Relaxed surfaces of WTa7 (Im-3m)

Miller indices refer to the conventional cell with roughly a = 6.5 Å. A slab's termination, or an adsorbate's site, needn't be the most stable one. Unless it was free, the lattice is the bulk crystal's, which may come from another functional.

A (110) slab (21 Ta and 3 W atoms), relaxed in r2SCAN+rVV10 with the first 8 atoms held:
24
Lattice="5.668 0 0 -1.8893 5.3438 0 0 0 26.4698" pbc="T T F"
Ta 0 0 12.078
Ta 2.834 0 12.078
Ta -0.945 2.672 12.078
W 1.889 2.672 12.078
Ta 0.945 1.336 14.392
Ta 3.779 1.336 14.392
Ta 0 4.008 14.392
Ta 2.834 4.008 14.392
Ta 2.834 0 7.497
Ta -0.945 2.672 7.497
Ta 1.889 2.672 7.51
W 0 0 7.626
Ta 0.949 1.342 9.779
Ta 3.775 1.339 9.753
Ta 0.004 4.005 9.753
Ta 2.829 4.001 9.779
W 0 0 16.693
Ta 2.834 0 16.707
Ta -0.945 2.672 16.707
Ta 1.889 2.672 16.703
Ta 0.91 1.286 18.916
Ta 2.869 4.057 18.916
Ta 3.756 1.352 18.956
Ta 0.023 3.992 18.956

A (310) slab (35 Ta and 5 W atoms), relaxed in r2SCAN+rVV10 with the first 16 atoms held:
40
Lattice="6.5449 0 0 -3.2724 10.3483 0 0 0 24.2135" pbc="T T F"
Ta 0 2.07 10.554
W 3.272 2.07 10.554
Ta -1.636 7.244 10.554
Ta 1.636 7.244 10.554
Ta 1.636 0 11.589
Ta 4.909 0 11.589
Ta 0 5.174 11.589
Ta 3.272 5.174 11.589
Ta 1.636 3.104 12.624
Ta 4.909 3.104 12.624
Ta 0 8.279 12.624
W 3.272 8.279 12.624
Ta 0 1.035 13.659
Ta 3.272 1.035 13.659
Ta -1.636 6.209 13.659
Ta 1.636 6.209 13.659
Ta 3.272 3.194 7.607
Ta -1.572 8.229 7.634
Ta 1.572 8.229 7.634
Ta 0 3.171 7.659
Ta 3.272 6.232 8.439
Ta 1.677 1.119 8.489
Ta 4.868 1.119 8.489
W 0 6.278 8.537
Ta 1.643 4.131 9.526
Ta 4.902 4.131 9.526
Ta 0 9.311 9.515
Ta 3.272 9.284 9.463
W 0 4.133 14.678
Ta 3.272 4.132 14.7
Ta -1.646 9.298 14.682
Ta 1.646 9.298 14.682
Ta 1.615 1.976 15.771
Ta 4.929 1.976 15.771
Ta 3.272 7.124 15.778
Ta 0 7.188 15.791
W 0 10.317 16.446
Ta -1.558 5.032 16.551
Ta 1.558 5.032 16.551
Ta 3.272 10.203 16.591

A (431) slab (56 Ta and 8 W atoms), relaxed in r2SCAN+rVV10 with the first 24 atoms held:
64
Lattice="5.668 0 0 1.8893 19.2675 0 0 0 24.5266" pbc="T T F"
Ta 0.945 2.964 10.659
Ta 3.779 2.964 10.659
W 1.889 12.598 10.659
Ta 4.723 12.598 10.659
Ta 1.889 0.371 11.301
Ta 4.723 0.371 11.301
Ta 2.834 10.004 11.301
Ta 5.668 10.004 11.301
Ta 0.945 7.411 11.942
W 3.779 7.411 11.942
Ta 1.889 17.044 11.942
Ta 4.723 17.044 11.942
Ta 1.889 4.817 12.584
Ta 4.723 4.817 12.584
Ta 2.834 14.451 12.584
Ta 5.668 14.451 12.584
Ta 2.834 2.223 13.226
W 5.668 2.223 13.226
Ta 3.779 11.857 13.226
Ta 6.613 11.857 13.226
Ta 1.889 9.263 13.868
Ta 4.723 9.263 13.868
Ta 2.834 18.897 13.868
Ta 5.668 18.897 13.868
Ta 0.925 6.058 7.581
Ta 3.724 6.286 7.634
Ta 1.805 15.838 7.614
Ta 4.686 16.09 7.662
Ta 4.734 3.734 8.139
Ta 5.685 13.477 8.141
W 1.9 3.723 8.236
Ta 2.829 13.331 8.223
Ta 2.77 1.162 8.743
Ta 5.605 1.15 8.749
Ta 3.743 10.756 8.76
Ta 6.597 10.87 8.818
Ta 1.94 8.148 9.289
Ta 2.89 17.835 9.318
Ta 4.732 8.152 9.426
W 5.713 17.832 9.398
Ta 5.657 5.561 10.043
Ta 3.776 15.218 10.039
Ta 2.83 5.57 10.064
Ta 6.607 15.216 10.06
Ta 2.839 6.666 14.461
Ta 5.672 6.671 14.473
W 3.789 16.285 14.462
Ta 6.626 16.284 14.468
Ta 0.887 4.039 15.177
Ta 3.728 4.054 15.215
Ta 1.826 13.664 15.206
Ta 4.675 13.665 15.205
Ta 4.832 1.475 15.711
W 5.721 11.05 15.665
Ta 1.996 1.425 15.762
Ta 2.898 11.074 15.781
Ta 4.66 18.047 16.335
Ta 0.923 8.512 16.367
Ta 3.765 8.49 16.371
Ta 1.834 18.101 16.362
W 1.921 6.03 16.783
Ta 2.985 15.612 16.848
Ta 4.863 5.996 16.936
Ta 5.827 15.608 16.915

A (431) slab (56 Ta and 8 W atoms), relaxed in r2SCAN+rVV10 with the first 28 atoms held:
64
Lattice="5.668 0 0 1.8893 19.2675 0 0 0 25.1684" pbc="T T F"
Ta 0.945 7.411 10.659
W 3.779 7.411 10.659
Ta 1.889 17.044 10.659
Ta 4.723 17.044 10.659
Ta 1.889 4.817 11.301
Ta 4.723 4.817 11.301
Ta 2.834 14.451 11.301
Ta 5.668 14.451 11.301
Ta 2.834 2.223 11.942
W 5.668 2.223 11.942
Ta 3.779 11.857 11.942
Ta 6.613 11.857 11.942
Ta 1.889 9.263 12.584
Ta 4.723 9.263 12.584
Ta 2.834 18.897 12.584
Ta 5.668 18.897 12.584
Ta 2.834 6.67 13.226
Ta 5.668 6.67 13.226
W 3.779 16.303 13.226
Ta 6.613 16.303 13.226
Ta 0.945 4.076 13.868
Ta 3.779 4.076 13.868
Ta 1.889 13.71 13.868
Ta 4.723 13.71 13.868
Ta 1.889 1.482 14.51
Ta 4.723 1.482 14.51
Ta 2.834 11.116 14.51
W 5.668 11.116 14.51
Ta 2.825 0.865 7.58
Ta 5.62 1.111 7.636
Ta 2.839 17.802 8.144
Ta 1.746 8.128 8.233
W 5.677 17.794 8.244
Ta 4.594 8.079 8.289
Ta 5.688 5.583 8.737
Ta 2.866 5.663 8.79
Ta 3.778 15.203 8.81
Ta 6.609 15.23 8.791
Ta 3.829 2.958 9.288
Ta 0.952 2.969 9.425
Ta 4.677 12.631 9.38
W 1.852 12.667 9.498
Ta 1.879 0.376 10.037
Ta 2.883 10.042 9.96
Ta 5.731 10.038 9.953
Ta 4.721 0.386 10.061
Ta 0.951 8.505 15.111
Ta 3.782 8.499 15.131
Ta 1.844 18.135 15.22
Ta 4.671 18.122 15.18
Ta 2.923 15.557 15.717
W 1.853 5.891 15.764
Ta 4.674 5.884 15.85
Ta 5.754 15.507 15.774
Ta 6.584 12.871 16.329
Ta 2.858 3.325 16.431
Ta 5.705 3.302 16.43
Ta 3.764 12.949 16.362
W 3.81 0.821 16.805
Ta 1.069 0.798 16.956
Ta 1.882 10.261 17.026
Ta 4.735 10.387 16.951
Ta 2.875 7.63 17.507
Ta 5.746 7.885 17.551

A (321) slab (42 Ta and 6 W atoms), relaxed in r2SCAN+rVV10 with the first 16 atoms held:
48
Lattice="5.668 0 0 -1.8893 14.1385 0 0 0 24.5205" pbc="T T F"
Ta 0.945 3.535 10.948
Ta 3.779 3.535 10.948
Ta 0 10.604 10.948
Ta 2.834 10.604 10.948
Ta 1.889 1.01 11.823
Ta 4.723 1.01 11.823
Ta 0.945 8.079 11.823
W 3.779 8.079 11.823
Ta 1.889 5.554 12.698
Ta 4.723 5.554 12.698
Ta 0.945 12.624 12.698
Ta 3.779 12.624 12.698
W 0 3.03 13.572
Ta 2.834 3.03 13.572
Ta -0.945 10.099 13.572
Ta 1.889 10.099 13.572
Ta 0.919 6.335 7.604
Ta 3.723 6.592 7.645
Ta -0.193 13.63 7.626
Ta 2.656 13.576 7.685
Ta 4.69 4.073 8.319
Ta 3.78 11.143 8.341
W 1.854 4.07 8.432
Ta 0.963 11.222 8.39
Ta 0.051 1.535 9.142
Ta 2.873 1.563 9.137
Ta 1.942 8.565 9.119
Ta -0.933 8.592 9.255
Ta -0.015 6.054 10.101
Ta 2.828 6.07 10.12
Ta -0.968 13.134 10.113
W 1.87 13.136 10.122
Ta 0.958 0.5 14.403
Ta 3.787 0.491 14.416
Ta 0.016 7.584 14.406
Ta 2.853 7.581 14.395
Ta 0.902 5.022 15.337
W -0.039 12.087 15.291
Ta 3.738 5.031 15.385
Ta 2.787 12.09 15.375
Ta 4.782 2.513 16.11
Ta 1.931 2.413 16.202
Ta 0.981 9.581 16.18
Ta 3.825 9.564 16.179
W 1.957 7.129 16.757
Ta 0.116 0.096 16.902
Ta -0.778 7.122 16.915
Ta 1.008 13.982 16.86

A (211) slab (28 Ta and 4 W atoms), relaxed in r2SCAN+rVV10 with the first 16 atoms held:
32
Lattice="5.668 0 0 0 9.2558 0 0 0 24.2517" pbc="T T F"
Ta 1.889 2.314 10.122
Ta 4.723 2.314 10.122
Ta 1.889 6.942 10.122
Ta 4.723 6.942 10.122
Ta 0 0 11.458
Ta 2.834 0 11.458
W 0 4.628 11.458
Ta 2.834 4.628 11.458
Ta 0.945 2.314 12.794
Ta 3.779 2.314 12.794
Ta 0.945 6.942 12.794
Ta 3.779 6.942 12.794
W 1.889 0 14.13
Ta 4.723 0 14.13
Ta 1.889 4.628 14.13
Ta 4.723 4.628 14.13
Ta 2.745 2.117 7.602
Ta 5.523 2.423 7.577
Ta 5.523 6.833 7.577
Ta 2.745 7.139 7.602
Ta 0.99 0 8.719
Ta 3.846 4.628 8.681
W 3.828 0 8.84
Ta 0.968 4.628 8.834
Ta 2.77 2.29 15.509
Ta 5.602 2.313 15.544
Ta 5.602 6.943 15.544
Ta 2.77 6.966 15.509
W 3.881 4.628 16.532
Ta 1.158 0 16.616
Ta 3.994 0 16.671
Ta 1.144 4.628 16.691
